Relaxed point defects in TaC (Fm-3m)

Each is one defect in a periodic cell, named by the atoms that it adds and removes. Nearby atoms may have rearranged, and its site needn't be the most stable one. Unless it was free, the lattice is the bulk crystal's, which may come from another functional.

One Ta vacancy (C27Ta26), relaxed in r2SCAN:
53
Lattice="6.6932 0 -6.6932 -6.6932 -6.6932 0 0 6.6932 -6.6932" pbc="T T T"
C 0 0 -11.117
C 2.238 2.238 -11.148
C 4.455 4.455 -11.148
Ta -2.211 -2.211 -8.904
C 0 -2.242 -8.935
Ta 2.211 -2.211 -8.904
C -2.242 0 -8.935
Ta 0 0 -8.855
C 2.242 0 -8.935
Ta -2.211 2.211 -8.904
C 0 2.242 -8.935
Ta 2.211 2.211 -8.904
C 4.455 2.238 -8.931
C 2.238 4.455 -8.931
C 0 -4.423 -6.693
C -2.242 -2.242 -6.693
Ta 0 -2.162 -6.693
C 2.242 -2.242 -6.693
C -4.423 0 -6.693
Ta -2.162 0 -6.693
C 0 0 -6.693
Ta 2.162 0 -6.693
C 4.423 0 -6.693
C -2.242 2.242 -6.693
Ta 0 2.162 -6.693
C 2.242 2.242 -6.693
Ta 4.52 2.173 -6.693
C 0 4.423 -6.693
Ta 2.173 4.52 -6.693
C -2.238 -4.455 -4.455
Ta 0 -4.52 -4.52
C -4.455 -2.238 -4.455
Ta -2.211 -2.211 -4.483
C 0 -2.242 -4.452
Ta 2.211 -2.211 -4.483
Ta -4.52 0 -4.52
C -2.242 0 -4.452
Ta 0 0 -4.531
C 2.242 0 -4.452
Ta 4.52 0 -4.52
Ta -2.211 2.211 -4.483
C 0 2.242 -4.452
Ta 2.211 2.211 -4.483
Ta 0 4.52 -4.52
C 0 0 -2.27
C -4.455 -4.455 -2.238
C -2.238 -2.238 -2.238
Ta 0 -2.173 -2.173
Ta -2.173 0 -2.173
Ta 2.173 0 -2.173
Ta 0 2.173 -2.173
Ta -4.52 -4.52 0
Ta -2.173 -2.173 0
